Relaxed structures: Cmcm ZrSi(111) on Fm-3m ZrO2(111)

3 cells of ZrSi(111) on 7 of ZrO2(111), with [11-2] along [1-21]; the film is strained by −0.2% and −4.3% in the plane and +1.1% along its normal. The learned potential PET-MAD placed the film on the substrate, for up to three pairs of terminations. DFT then relaxed up to 6 Å on each side of the interface, with the rest of the substrate held and the rest of the film rigid, and the same atoms of each slab alone.

The strained slab of Cmcm ZrSi(111) alone (30 Si and 30 Zr atoms), relaxed in r2SCAN+rVV10:
60
Lattice="0 6.2226 0 -12.5741 -3.1113 0 0 0 25.6" pbc="T T F"
Si -11.058 0.17 7.063
Si -2.675 0.17 7.063
Si -6.867 3.281 7.063
Zr -9.337 -1.795 7.425
Zr -5.146 1.316 7.425
Zr -0.954 4.428 7.425
Si -6.807 -0.714 7.848
Si -10.999 2.398 7.848
Si -2.616 2.397 7.848
Zr -8.535 1.317 7.978
Zr -0.152 1.317 7.978
Zr -4.343 4.429 7.978
Si -8.509 -0.843 9.763
Si -4.317 2.268 9.763
Si -0.126 5.38 9.763
Zr -11.011 0.215 9.908
Zr -2.628 0.215 9.908
Zr -6.82 3.327 9.908
Zr -6.005 0.256 10.473
Zr -10.196 3.367 10.473
Zr -1.813 3.367 10.473
Si -8.471 1.334 10.675
Si -0.088 1.334 10.675
Si -4.28 4.445 10.675
Si -10.22 1.185 12.348
Si -1.838 1.185 12.348
Si -6.029 4.296 12.348
Zr -8.507 -0.855 12.522
Zr -4.315 2.256 12.522
Zr -0.124 5.367 12.522
Zr -11.861 -0.816 13.078
Zr -3.478 -0.816 13.078
Zr -7.67 2.296 13.078
Si -5.957 0.256 13.252
Si -10.148 3.367 13.252
Si -1.766 3.367 13.252
Si -7.683 0.089 14.922
Si -11.874 3.2 14.922
Si -3.492 3.2 14.922
Zr -10.147 1.178 15.117
Zr -1.764 1.178 15.117
Zr -5.956 4.289 15.117
Zr -9.314 -1.91 15.675
Zr -5.122 1.201 15.675
Zr -0.931 4.312 15.675
Si -11.809 -0.842 15.817
Si -3.427 -0.842 15.817
Si -7.618 2.269 15.817
Zr -7.582 0.094 17.618
Zr -11.774 3.205 17.618
Zr -3.391 3.205 17.618
Si -5.102 -0.959 17.704
Si -9.293 2.153 17.704
Si -0.911 2.153 17.704
Zr -10.974 0.115 18.147
Zr -2.591 0.115 18.147
Zr -6.782 3.226 18.147
Si -9.263 -1.855 18.543
Si -5.072 1.256 18.543
Si -0.88 4.368 18.543
